Relaxed structures from a DFT study of interstitial N at the Σ9 (114)[1-10] symmetric tilt grain boundary in bcc Mo; one N atom per 0.21 nm² of boundary, pulled along its normal at 0 K with the lateral lattice held, 36-site bicrystal 4.5 Å across at its narrowest with boundaries 14 Å apart

They can include metastable forms, forms that only their symmetry keeps from distorting, and reference structures, such as a clean host or a free molecule. Many lattices were held, and may come from another functional. Learned potentials proposed many of the starting structures, and made any amorphous part.

A periodic cell (36 Mo and 2 N atoms), relaxed in RPBE with the lattice held, which leaves a tensile stress of 26.2 GPa along z:
38
Lattice="4.4933 0 0 -2.2466 4.7659 0 0 0 30.6194" pbc="T T T"
Mo 1.205 1.147 0.122
N 3.28 1.259 0.125
Mo 1.115 3.853 0.111
Mo -1.125 2.98 1.594
Mo 3.374 0.417 2.527
Mo 1.128 2.535 3.312
Mo -1.116 4.704 4.123
Mo 3.374 2.052 4.937
Mo 1.126 4.197 5.733
Mo 1.127 1.562 6.569
Mo -1.12 3.709 7.341
Mo 3.373 1.067 8.194
Mo 1.126 3.214 8.967
Mo 1.127 0.578 9.803
Mo -1.121 2.724 10.598
Mo 3.369 0.071 11.413
Mo 1.124 2.24 12.223
Mo -1.122 4.357 13.008
Mo 3.375 1.795 13.94
Mo 1.136 0.922 15.423
N -1.03 3.518 15.415
Mo 1.045 3.63 15.417
Mo 3.375 1.796 16.904
Mo -1.122 4.36 17.839
Mo 1.124 2.242 18.621
Mo 3.369 0.073 19.431
Mo -1.122 2.727 20.247
Mo 1.125 0.58 21.044
Mo 1.124 3.216 21.879
Mo 3.372 1.069 22.65
Mo -1.122 3.71 23.504
Mo 1.126 1.563 24.276
Mo 1.124 4.198 25.112
Mo 3.372 2.051 25.907
Mo -1.118 4.704 26.723
Mo 1.125 2.536 27.533
Mo 3.371 0.418 28.316
Mo -1.127 2.981 29.248
